Relaxed surfaces of Fe2Ni11O14 (P-1)

Miller indices refer to the conventional cell with roughly a = 5.1 Å, b = 5.1 Å, c = 10.2 Å, alpha = 99.6°, beta = 99.6°, gamma = 99.6°. A slab's termination, or an adsorbate's site, needn't be the most stable one. Unless it was free, the lattice is the bulk crystal's, which may come from another functional.

A (-114) slab (10 Fe, 55 Ni and 70 O atoms, net moment 40 μB), relaxed in r2SCAN:
135
Lattice="6.5954 0 0 -2.6665 18.3366 0 0 0 22.6897" pbc="T T F"
O 3.315 3.211 6.957
O -0.448 17.644 7.148
O 4.467 0.719 7.219
Ni 5.263 2.584 7.207
O 5.89 4.567 7.228
Ni 3.922 5.172 7.248
O 1.987 5.881 7.22
Ni -0.009 6.553 7.17
O 4.6 7.192 7.214
Ni 2.642 7.848 7.225
O 0.655 8.507 7.207
Ni -1.324 9.163 7.214
O 3.289 9.819 7.191
Ni 1.305 10.472 7.219
O -0.676 11.133 7.207
Ni 3.952 11.794 7.213
O 1.958 12.432 7.205
Ni -0.027 13.117 7.21
O -1.988 13.764 7.206
Ni 2.602 14.367 7.217
O 0.617 15.091 7.194
Ni -1.364 15.801 7.188
O 3.195 16.257 7.203
Fe 2.586 1.366 7.264
O 0.748 2.092 7.261
Ni 1.423 3.949 7.286
Fe 1.457 17.094 7.269
O 5.375 2.606 9.239
Fe 5.885 4.64 9.24
O -0.008 6.525 9.158
Ni 3.273 9.82 9.224
Ni 0.627 15.077 9.245
Ni 3.294 16.412 9.243
Ni -0.73 17.69 9.211
Ni 4.611 0.719 9.256
O 2.58 1.263 9.266
Fe 0.658 1.925 9.255
O 1.176 3.963 9.314
O 3.978 5.298 9.297
Ni 1.95 5.865 9.281
Ni 4.644 7.207 9.286
O 2.596 7.835 9.281
Ni 0.618 8.472 9.28
O -1.33 9.157 9.268
O 1.279 10.469 9.272
Ni -0.685 11.128 9.256
O 3.932 11.796 9.268
Ni 1.95 12.438 9.255
O -0.029 13.107 9.261
Ni 4.583 13.764 9.25
O 2.6 14.419 9.28
O -1.352 15.741 9.252
O 1.308 17.057 9.283
O 6.574 0.038 9.376
O 3.284 9.802 11.228
O 4.592 0.687 11.342
Ni 2.641 1.372 11.331
O 0.663 2.008 11.334
Ni 5.207 2.634 11.315
Ni 1.302 3.993 11.342
O 5.858 4.529 11.313
Fe 3.976 5.207 11.329
O 2.092 5.888 11.327
Ni 5.245 9.133 11.348
O 1.955 12.439 11.347
Ni -0.041 13.108 11.312
O 4.569 13.761 11.348
Ni 2.6 14.414 11.338
O 0.619 15.084 11.335
Ni -1.357 15.731 11.345
O -0.689 17.702 11.342
Ni 6.589 0.019 11.377
O 4.455 7.239 11.362
Fe 2.572 7.919 11.361
O 0.69 8.597 11.377
Ni 1.34 10.492 11.375
O -0.711 11.118 11.355
Ni 3.907 11.755 11.358
O 3.262 16.379 11.355
Ni 1.28 17.048 11.352
O 3.263 3.324 11.462
O -0.027 13.088 13.313
O 6.576 0.019 13.429
Ni 4.597 0.689 13.435
O 2.615 1.33 13.421
Ni 0.637 1.998 13.434
O 5.268 2.657 13.418
O 1.282 3.97 13.422
Ni -0.667 4.654 13.41
O 3.951 5.291 13.409
Ni 1.903 5.919 13.403
Ni 4.597 7.261 13.409
O 2.569 7.828 13.393
Fe 0.662 8.486 13.45
O -1.224 9.163 13.375
Fe -0.707 11.201 13.435
O 3.967 11.864 13.424
Ni 1.936 12.408 13.433
O 2.573 14.406 13.407
Ni 0.587 15.051 13.447
O -1.363 15.722 13.438
Ni 3.254 16.386 13.444
O 1.281 17.043 13.41
Ni -0.702 17.699 13.439
Ni 3.275 3.306 13.466
O -0.04 6.602 13.532
O 1.172 10.521 13.451
Ni -1.984 13.773 13.479
Ni 2.625 7.954 15.442
Ni 5.124 9.177 15.404
O -0.796 11.034 15.428
Fe 3.961 11.761 15.426
Fe 2.424 14.369 15.42
Ni 6.575 0.009 15.48
O 4.59 0.695 15.485
Ni 2.595 1.333 15.477
O 0.627 1.993 15.483
Ni 5.242 2.654 15.471
O 3.259 3.307 15.499
Ni 1.276 3.963 15.476
O 5.892 4.619 15.483
Ni 3.906 5.278 15.464
O 1.947 5.934 15.476
Ni -0.039 6.573 15.52
O 4.561 7.245 15.47
O 0.658 8.559 15.461
Ni 1.284 10.542 15.483
O 2.08 12.408 15.471
O 4.329 13.819 15.542
O 0.686 15.206 15.487
Ni -1.351 15.661 15.502
O 3.263 16.372 15.495
Ni 1.279 17.096 15.473
O -0.727 17.699 15.484
O 3.232 9.915 15.733

A (2-12) slab (10 Fe, 55 Ni and 70 O atoms, net moment 40 μB), relaxed in r2SCAN:
135
Lattice="10.6401 0 0 -4.0559 11.4189 0 0 0 22.5844" pbc="T T F"
O -0.832 6.547 6.958
Ni 5.316 5.32 7.131
O -2.366 8.921 7.147
Ni 6.106 9.346 7.128
Ni 2.181 10.112 7.143
O 0.036 10.565 7.123
Ni 8.623 0.428 7.171
O 6.547 0.804 7.172
Ni 4.545 1.191 7.177
O 2.483 1.598 7.166
Ni 0.431 2.015 7.177
O 9.035 2.444 7.17
Ni 6.991 2.831 7.195
O 4.974 3.241 7.192
Ni 2.896 3.58 7.183
O 0.825 4.07 7.17
Ni -1.165 4.493 7.233
O 7.424 4.883 7.19
O 3.262 5.508 7.195
Ni 1.271 6.116 7.174
O 6.011 7.292 7.189
O 1.482 8.146 7.15
O 4.188 9.946 7.161
Ni -2.002 10.995 7.165
O -4.001 11.394 7.155
Fe 7.912 6.833 7.313
Fe -0.366 8.529 7.299
O 5.348 5.317 9.133
Fe 3.347 5.689 9.142
O 8.617 0.396 9.246
Ni 6.57 0.791 9.212
O 4.521 1.209 9.227
Ni 2.479 1.607 9.219
O 0.445 2.021 9.231
Ni 9.028 2.406 9.224
O 6.972 2.847 9.245
Ni 0.814 4.107 9.183
O 1.387 6.108 9.221
Fe 5.706 7.323 9.229
Ni 1.689 8.125 9.166
O -0.356 8.634 9.248
Ni -2.386 8.925 9.22
O 6.19 9.347 9.181
Ni 4.127 9.762 9.157
O 2.099 10.164 9.197
Ni 0.063 10.603 9.195
O -1.998 10.982 9.219
Ni -4.037 11.401 9.2
Ni 4.953 3.267 9.26
O 2.909 3.648 9.255
O -1.244 4.378 9.261
Ni 7.391 4.875 9.274
O 7.726 6.918 9.263
O 3.752 7.695 9.287
O 0.829 4.087 11.198
Ni 8.617 0.382 11.306
O 6.585 0.786 11.307
Ni 4.53 1.162 11.304
O 2.475 1.603 11.304
Ni 0.455 2.037 11.318
O 9.049 2.431 11.333
Ni 6.95 2.87 11.284
O 4.897 3.124 11.333
Ni 2.895 3.654 11.309
Fe -1.142 4.457 11.271
O 7.55 4.865 11.328
O 3.177 5.681 11.256
Fe 1.229 6.09 11.313
Ni 7.832 6.892 11.276
O 5.83 7.422 11.251
Ni 3.776 7.677 11.3
O 1.678 8.115 11.251
Ni -0.369 8.509 11.266
O -2.388 8.943 11.28
Ni 6.197 9.384 11.28
O 4.142 9.76 11.277
Ni 2.11 10.164 11.279
O 0.06 10.566 11.296
Ni -1.985 10.983 11.292
O -4.029 11.399 11.288
O -0.743 6.459 11.386
O 0.443 1.912 13.336
O 6.974 2.851 13.298
O 3.001 3.628 13.321
Ni 3.336 5.671 13.311
O 1.33 6.168 13.324
O 7.817 6.898 13.33
Ni 5.773 7.279 13.324
O 3.754 7.699 13.339
O 2.11 10.15 13.339
O 8.627 0.382 13.387
Ni 6.599 0.784 13.427
O 4.536 1.199 13.404
Ni 2.473 1.621 13.364
Ni 9.038 2.421 13.418
Fe 5.021 3.224 13.356
O -1.301 4.438 13.363
Fe 7.38 4.857 13.443
Ni -0.728 6.439 13.402
Ni 1.699 8.14 13.361
O -0.359 8.525 13.353
Ni -2.393 8.939 13.365
O 6.205 9.338 13.358
Ni 4.157 9.755 13.372
Ni 0.068 10.564 13.384
O -1.972 10.983 13.366
Ni -4.033 11.362 13.389
O 5.379 5.229 13.451
Fe 0.452 2.017 15.285
Fe 2.814 3.713 15.272
Ni 8.546 0.434 15.441
O 6.538 0.6 15.423
O 2.452 1.625 15.437
O 9.244 2.4 15.434
O 4.716 3.254 15.395
Ni -1.185 4.431 15.411
O 7.464 5.038 15.39
O 3.303 5.663 15.394
Ni 1.251 6.053 15.352
O -0.739 6.476 15.414
Ni 7.831 6.966 15.402
O 5.753 7.305 15.393
Ni 3.735 7.716 15.39
O 1.692 8.102 15.414
Ni -0.344 8.531 15.407
O -2.396 8.949 15.419
Ni 6.181 9.355 15.408
O 4.18 9.742 15.412
Ni 2.103 10.118 15.413
O 0.032 10.571 15.429
Ni -1.967 10.97 15.42
Ni 4.621 1.2 15.456
Ni 5.411 5.226 15.454
O -4.006 11.4 15.462
O 0.918 3.999 15.626

A (12-2) slab (10 Fe, 55 Ni and 70 O atoms, net moment 40 μB), relaxed in r2SCAN:
135
Lattice="10.6049 0 0 -4.1222 11.3815 0 0 0 22.7435" pbc="T T F"
O 0.365 1.967 6.964
O 8.604 0.448 7.23
Ni 6.525 0.836 7.244
O 4.505 1.219 7.23
Ni 9.02 2.434 7.243
O 6.928 2.861 7.224
Ni 4.884 3.263 7.241
O 2.843 3.672 7.248
Ni 7.322 4.848 7.238
O 5.293 5.308 7.233
Ni 3.258 5.706 7.248
O 1.164 6.068 7.21
Fe -0.886 6.677 7.241
O 7.775 6.764 7.203
Ni 5.78 7.4 7.208
O 3.674 7.718 7.234
Ni 1.678 8.119 7.245
O -0.261 8.496 7.229
O 5.95 9.466 7.177
Ni 4.016 9.794 7.237
O 2.007 10.194 7.236
Ni -0.063 10.546 7.22
Fe 0.045 0.013 7.279
Ni 2.399 1.693 7.292
Ni 0.814 3.997 7.264
O -1.184 4.479 7.261
O -2.076 11.124 7.262
O -0.837 6.489 9.196
Ni 6.147 9.35 9.216
Fe -2.047 11.017 9.231
Ni 8.632 0.452 9.283
O 6.567 0.817 9.301
Ni 4.537 1.218 9.278
O 2.572 1.598 9.33
O 8.901 2.494 9.27
Ni 6.925 2.864 9.286
O 4.901 3.272 9.3
Ni 2.839 3.63 9.29
O 0.809 4.139 9.316
Fe -1.198 4.425 9.295
O 7.382 4.912 9.313
Ni 5.309 5.308 9.274
O 3.264 5.688 9.294
Ni 1.194 6.124 9.31
Ni 7.771 6.954 9.271
O 5.728 7.343 9.26
Ni 3.682 7.732 9.279
O 1.628 8.124 9.312
Ni -0.414 8.512 9.296
O 4.077 9.779 9.304
Ni 2.033 10.168 9.286
O -0.022 10.543 9.277
O -4.077 11.323 9.269
O -2.408 8.964 9.414
O -2.071 10.977 11.237
Ni 9.034 2.429 11.33
Fe 0.833 4.123 11.336
O -1.193 4.4 11.326
Ni 0.062 0.058 11.36
O 8.609 0.434 11.354
Ni 6.563 0.831 11.372
O 4.517 1.228 11.389
Ni 2.459 1.604 11.383
O 6.967 2.877 11.379
Ni 4.922 3.265 11.379
O 2.859 3.646 11.373
Ni 7.399 4.942 11.377
O 5.329 5.298 11.369
Ni 3.309 5.691 11.377
O 1.35 6.06 11.39
O 7.654 6.983 11.354
Ni 5.694 7.352 11.366
O 3.674 7.745 11.375
Ni 1.604 8.101 11.366
O -0.408 8.643 11.417
Fe -2.434 8.92 11.408
O 6.144 9.397 11.37
Ni 4.082 9.778 11.365
O 2.036 10.166 11.364
Ni -0.03 10.614 11.414
O 0.47 2.066 11.507
O 0.806 4.079 13.329
O 10.554 0.064 13.413
O 6.559 0.845 13.443
O 4.927 3.264 13.439
Ni -1.187 4.531 13.447
O 7.376 4.919 13.431
Ni 7.809 6.919 13.434
O 5.739 7.355 13.449
O 1.621 8.132 13.431
Fe -0.403 8.618 13.448
O -2.411 8.904 13.427
O 4.102 9.771 13.443
Ni 8.589 0.444 13.466
Ni 4.494 1.21 13.46
O 2.476 1.72 13.475
Fe 0.445 2.026 13.512
O 9.026 2.5 13.467
Ni 6.971 2.875 13.458
Ni 2.856 3.693 13.528
Ni 5.321 5.311 13.464
O 3.275 5.7 13.484
Ni 1.233 6.089 13.473
O -0.764 6.554 13.548
Ni 3.695 7.735 13.47
Ni 6.165 9.413 13.453
Ni 2.079 10.179 13.458
O 0.102 10.549 13.474
O 8.62 0.443 15.513
Ni 6.601 0.825 15.499
O 4.522 1.214 15.513
Fe 2.476 1.649 15.465
O 0.475 1.919 15.482
Ni 9.067 2.497 15.524
O 6.997 2.849 15.508
Ni 4.988 3.249 15.506
O -1.34 4.547 15.514
Ni 7.326 4.924 15.499
O 5.329 5.325 15.509
Ni 3.223 5.643 15.536
O 1.229 6.279 15.541
Fe -0.715 6.366 15.503
O 7.84 6.975 15.534
Ni 5.746 7.337 15.495
O 3.711 7.735 15.511
Ni 1.682 8.195 15.506
O -0.418 8.564 15.482
Ni -2.416 9.046 15.479
O 6.161 9.371 15.496
Ni 4.119 9.78 15.502
O 2.076 10.182 15.52
Ni -0.017 10.609 15.501
Ni -4.001 11.35 15.451
O 3.053 3.577 15.566
O -1.967 11.076 15.78
